Relaxed surfaces of Co4Fe4Ti (I4/mmm)

Miller indices refer to the conventional cell with roughly a = 8.5 Å, c = 2.9 Å. A slab's termination, or an adsorbate's site, needn't be the most stable one. Unless it was free, the lattice is the bulk crystal's, which may come from another functional.

A (110) slab (8 Co, 8 Fe and 2 Ti atoms, net moment 34 μB), relaxed in r2SCAN:
18
Lattice="2.8869 0 0 1.4435 6.0764 0 0 0 24.8929" pbc="T T F"
Co 0 0 7.41
Fe 1.443 2.017 7.429
Fe 2.887 4.059 7.429
Ti 1.443 0 9.37
Co 2.887 2.062 9.422
Co 1.443 4.015 9.422
Fe 1.443 2.01 11.428
Fe 2.887 4.066 11.428
Co 0 0 11.466
Co 1.443 0 13.427
Fe 2.887 2.01 13.465
Fe 1.443 4.066 13.465
Ti 0 0 15.523
Co 1.443 2.062 15.471
Co 2.887 4.015 15.471
Co 1.443 0 17.483
Fe 2.887 2.017 17.464
Fe 1.443 4.059 17.464

A (301) slab (24 Co, 24 Fe and 6 Ti atoms, net moment 101.9 μB), relaxed in r2SCAN:
54
Lattice="7.4616 0 0 2.5132 7.0256 0 0 0 24.8998" pbc="T T F"
Ti 3.353 2.361 7.161
Fe 0.06 0.042 7.384
Fe 5.009 0.017 7.414
Co 8.261 2.432 7.439
Fe 1.703 4.711 7.414
Fe 6.621 4.663 7.368
Co 5.073 6.959 7.439
Co 5.863 2.354 7.508
Co 4.191 4.728 7.508
Ti 1.688 1.189 9.35
Co 4.179 1.191 9.377
Co 6.627 1.182 9.396
Co 2.529 3.534 9.377
Fe 4.977 3.505 9.4
Fe 7.494 3.515 9.409
Co 3.345 5.842 9.396
Fe 5.834 5.872 9.409
Fe 8.335 5.871 9.418
Co 4.944 0.019 11.404
Fe 3.313 2.333 11.41
Fe 5.82 2.327 11.445
Co 8.3 2.367 11.445
Co 1.683 4.649 11.404
Fe 4.152 4.696 11.445
Co 5.025 7.018 11.445
Ti 0.005 0.004 11.451
Fe 6.656 4.688 11.457
Fe 1.643 1.157 13.443
Ti 8.294 5.842 13.449
Fe 4.148 1.15 13.454
Co 6.616 1.196 13.496
Fe 2.48 3.518 13.454
Fe 4.987 3.512 13.49
Co 7.461 3.478 13.455
Co 3.355 5.826 13.496
Co 5.788 5.853 13.455
Co 4.954 0.003 15.504
Fe 3.323 2.34 15.499
Co 5.771 2.311 15.523
Fe 8.267 2.331 15.491
Co 1.672 4.663 15.504
Co 4.12 4.655 15.523
Ti 6.611 4.657 15.55
Fe 4.979 6.999 15.491
Fe 9.939 7 15.482
Co 4.108 1.118 17.391
Co 2.436 3.492 17.391
Fe 6.596 1.135 17.486
Fe 1.679 1.182 17.532
Co 7.499 3.413 17.461
Fe 3.29 5.829 17.486
Fe 8.239 5.803 17.516
Co 5.74 5.912 17.461
Ti 4.947 3.484 17.739

A (211) slab (20 Co, 20 Fe and 5 Ti atoms, net moment 85.3 μB), relaxed in r2SCAN:
45
Lattice="6.2455 0 0 -1.0008 7.3941 0 0 0 25.4891" pbc="T T F"
Fe 1.991 1.796 7.455
Fe 1.642 4.341 7.506
Co 1.373 6.767 7.605
Ti 5.185 7.345 7.954
Co -0.244 2.499 8.178
Co -0.613 4.872 8.259
Fe 3.653 3.031 8.844
Co 3.931 0.562 8.894
Fe 3.319 5.514 8.895
Co 1.653 1.03 9.663
Fe 1.321 3.502 9.685
Fe 0.957 5.992 9.711
Ti 5.59 1.61 10.399
Co 5.237 4.105 10.431
Co 4.916 6.531 10.427
Co 3.243 2.137 11.175
Fe 2.957 4.604 11.22
Fe 2.629 7.092 11.204
Fe 1.289 0.203 11.97
Co 1.002 2.657 11.986
Fe 0.618 5.107 12.01
Ti 4.911 3.201 12.745
Co 4.574 5.693 12.72
Co 5.248 0.709 12.769
Fe 2.959 1.295 13.479
Co 2.574 3.745 13.503
Fe 2.288 6.199 13.519
Fe 0.62 1.798 14.269
Co 0.333 4.265 14.314
Fe -0.054 6.704 14.285
Co 4.585 2.297 15.058
Ti 4.232 4.792 15.09
Co 3.905 7.264 15.062
Fe 2.619 0.41 15.778
Fe 2.256 2.9 15.804
Co 1.924 5.372 15.826
Fe 0.258 0.887 16.594
Fe -0.076 3.371 16.645
Co -0.354 5.839 16.595
Co 4.189 1.53 17.231
Co 3.821 3.902 17.311
Ti 3.636 6.451 17.535
Co 1.203 7.028 17.884
Fe 1.935 2.061 17.983
Fe 1.585 4.605 18.034

A (411) slab (28 Co, 28 Fe and 7 Ti atoms, net moment 120.2 μB), relaxed in r2SCAN:
63
Lattice="7.4616 0 0 3.2729 8.4539 0 0 0 26.0112" pbc="T T F"
Fe 2.392 5.792 7.501
Fe 4.899 5.763 7.527
Co 7.447 5.82 7.493
Ti 8.286 3.481 7.766
Co 5.727 3.495 8.031
Co 3.321 3.575 8.079
Fe 4.112 1.304 8.474
Fe 6.644 1.281 8.529
Co 1.679 1.279 8.634
Fe 3.379 7.47 9.046
Co 5.836 7.532 8.997
Fe 8.328 7.474 9.018
Co 4.105 5.168 9.65
Ti 6.64 5.175 9.593
Co 9.125 5.166 9.64
Fe 2.462 2.916 10.19
Fe 4.982 2.915 10.205
Co 7.467 2.894 10.177
Co 0.849 0.667 10.736
Fe 3.339 0.627 10.755
Fe 5.834 0.63 10.761
Ti 4.973 6.84 11.302
Co 7.48 6.832 11.313
Co 9.913 6.797 11.289
Co 5.783 4.525 11.898
Fe 8.259 4.543 11.87
Fe 3.308 4.559 11.9
Co 6.62 2.295 12.411
Fe 1.633 2.259 12.46
Fe 4.137 2.263 12.471
Ti 0 0 13.006
Co 2.513 0.016 13.018
Co 8.221 8.438 12.993
Fe 6.597 6.191 13.54
Co 4.114 6.159 13.6
Fe 9.102 6.194 13.551
Fe 2.476 3.911 14.142
Co 4.951 3.928 14.113
Fe 7.426 3.895 14.111
Co 3.255 1.622 14.699
Ti 5.761 1.613 14.709
Co 0.821 1.657 14.722
Fe 4.9 7.823 15.251
Fe 7.395 7.827 15.256
Co 9.885 7.787 15.275
Fe 5.753 5.539 15.806
Fe 8.273 5.538 15.821
Co 3.268 5.56 15.834
Co 1.61 3.288 16.371
Ti 4.095 3.279 16.418
Co 6.63 3.286 16.362
Co 4.898 0.922 17.014
Fe 2.406 0.98 16.993
Fe 7.356 0.984 16.966
Co 9.056 7.175 17.377
Fe 6.622 7.149 17.538
Fe 4.09 7.173 17.482
Co 7.414 4.879 17.932
Co 5.008 4.959 17.981
Ti 2.449 4.973 18.245
Co 3.288 2.633 18.519
Fe 5.836 2.691 18.484
Fe 8.343 2.662 18.51

A (332) slab (36 Co, 36 Fe and 9 Ti atoms, net moment 154.8 μB), relaxed in r2SCAN:
81
Lattice="7.4616 0 0 0 12.1528 0 0 0 24.1421" pbc="T T F"
Ti 3.38 0 7.29
Co 0.859 0 7.507
Fe 0.967 4.015 7.455
Fe 5.881 4.069 7.515
Fe 0.967 8.138 7.455
Fe 5.881 8.084 7.515
Co 5.949 0 7.565
Co 3.457 3.897 7.569
Co 3.457 8.256 7.569
Ti 2.568 6.076 8.355
Fe 0.007 2.019 8.529
Co 2.49 2.007 8.526
Fe 4.96 1.983 8.528
Co 0.015 6.076 8.473
Fe 0.007 10.134 8.529
Co 2.49 10.145 8.526
Fe 4.96 10.17 8.528
Co 5.039 6.076 8.581
Ti 1.653 0 9.706
Co 4.146 0 9.695
Co 6.596 0 9.741
Co 1.687 4.022 9.705
Fe 6.662 4.059 9.734
Co 1.687 8.131 9.705
Fe 6.662 8.093 9.734
Fe 4.158 4.062 9.751
Fe 4.158 8.091 9.751
Ti 0.832 6.076 10.845
Fe 3.306 2.004 10.887
Fe 5.81 2.014 10.905
Co 0.833 2.067 10.894
Co 3.336 6.076 10.891
Co 5.782 6.076 10.887
Co 0.833 10.086 10.894
Fe 3.306 10.148 10.887
Fe 5.81 10.138 10.905
Co 4.945 0 12.035
Fe 2.474 4.073 12.045
Fe 2.474 8.08 12.045
Ti 0 0 12.071
Co 2.517 0 12.107
Co 0 4.03 12.071
Fe 4.987 4.073 12.097
Co 0 8.123 12.071
Fe 4.987 8.08 12.097
Fe 1.651 2.014 13.237
Co 6.628 2.067 13.248
Fe 1.651 10.138 13.237
Co 6.628 10.086 13.248
Fe 4.156 2.004 13.255
Co 1.68 6.076 13.255
Co 4.125 6.076 13.251
Ti 6.63 6.076 13.298
Fe 4.156 10.148 13.255
Co 0.866 0 14.401
Co 3.316 0 14.447
Ti 5.809 0 14.436
Co 5.774 4.022 14.437
Fe 0.8 4.059 14.408
Fe 3.304 4.062 14.391
Fe 0.8 8.093 14.408
Fe 3.304 8.091 14.391
Co 5.774 8.131 14.437
Fe 2.502 1.983 15.614
Co 4.971 2.007 15.616
Fe 7.454 2.019 15.613
Co 2.422 6.076 15.561
Co 4.971 10.145 15.616
Fe 7.454 10.134 15.613
Fe 2.502 10.17 15.614
Co 7.446 6.076 15.669
Ti 4.894 6.076 15.788
Co 1.512 0 16.577
Co 6.603 0 16.635
Co 4.005 3.897 16.573
Fe 1.58 4.069 16.627
Fe 1.58 8.084 16.627
Co 4.005 8.256 16.573
Fe 6.495 4.015 16.687
Fe 6.495 8.138 16.687
Ti 4.081 0 16.852
